Relaxed crystal structures

Ac2ZnO4 (I4/mmm), relaxed in HSE06:
{"group": "I4/mmm", "cell": {"a": 3.954, "c": 13.237}, "sites": [["Ac", "4e", 0, 0, 0.3635], ["Zn", "2a", 0, 0, 0], ["O", "4c", 0, 0.5, 0], ["O", "4e", 0, 0, 0.1781]]}

Ac2MgO4 (I4/mmm), relaxed in HSE06:
{"group": "I4/mmm", "cell": {"a": 3.944, "c": 13.091}, "sites": [["Ac", "4e", 0, 0, 0.3637], ["Mg", "2a", 0, 0, 0], ["O", "4c", 0, 0.5, 0], ["O", "4e", 0, 0, 0.174]]}

Pb2ThO4 (I4/mmm), relaxed in HSE06:
{"group": "I4/mmm", "cell": {"a": 3.989, "c": 16.707}, "sites": [["Pb", "4e", 0, 0, 0.3471], ["Th", "2a", 0, 0, 0], ["O", "8g", 0, 0.5, 0.0825]]}

SrBi2O4 (I4/mmm), relaxed in HSE06:
{"group": "I4/mmm", "cell": {"a": 3.939, "c": 16.867}, "sites": [["Bi", "4e", 0, 0, 0.3483], ["Sr", "2a", 0, 0, 0], ["O", "8g", 0, 0.5, 0.0972]]}

Ac2ZnO4 (I4/mmm), relaxed in HSE06:
{"group": "I4/mmm", "cell": {"a": 4.15, "c": 12.973}, "sites": [["Ac", "4e", 0, 0, 0.3525], ["Zn", "2a", 0, 0, 0], ["O", "4c", 0, 0.5, 0], ["O", "4d", 0, 0.5, 0.25]]}

Ba2PoO4 (I4/mmm), relaxed in HSE06:
{"group": "I4/mmm", "cell": {"a": 4.403, "c": 13.456}, "sites": [["Ba", "4e", 0, 0, 0.3525], ["Po", "2a", 0, 0, 0], ["O", "4c", 0, 0.5, 0], ["O", "4e", 0, 0, 0.167]]}

Ba2TeO4 (Fmm2), relaxed in r2SCAN:
{"group": "Fmm2", "cell": {"a": 12.968, "b": 6.633, "c": 6.057}, "sites": [["Ba", "8d", 0.3565, 0, 0.01], ["Te", "4a", 0, 0, 0.0104], ["O", "8c", 0, 0.212, 0.2214], ["O", "8d", 0.1637, 0, 0.0297]]}

ThSn2O4 (I4/mmm), relaxed in HSE06:
{"group": "I4/mmm", "cell": {"a": 3.911, "c": 15.53}, "sites": [["Sn", "4e", 0, 0, 0.3387], ["Th", "2a", 0, 0, 0], ["O", "8g", 0, 0.5, 0.0903]]}

Pb2ThO4 (P-3m1), relaxed in HSE06:
{"group": "P-3m1", "cell": {"a": 3.99, "c": 9.528}, "sites": [["Pb", "2d", "1/3", "2/3", 0.3158], ["Th", "1a", 0, 0, 0], ["O", "2d", "1/3", "2/3", 0.0799], ["O", "2c", 0, 0, 0.2537]]}

Pb2ThO4 (P4/mmm), relaxed in HSE06:
{"group": "P4/mmm", "cell": {"a": 3.988, "c": 10.113}, "sites": [["Pb", "2h", 0.5, 0.5, 0.2527], ["Th", "1a", 0, 0, 0], ["O", "4i", 0, 0.5, 0.1364]]}
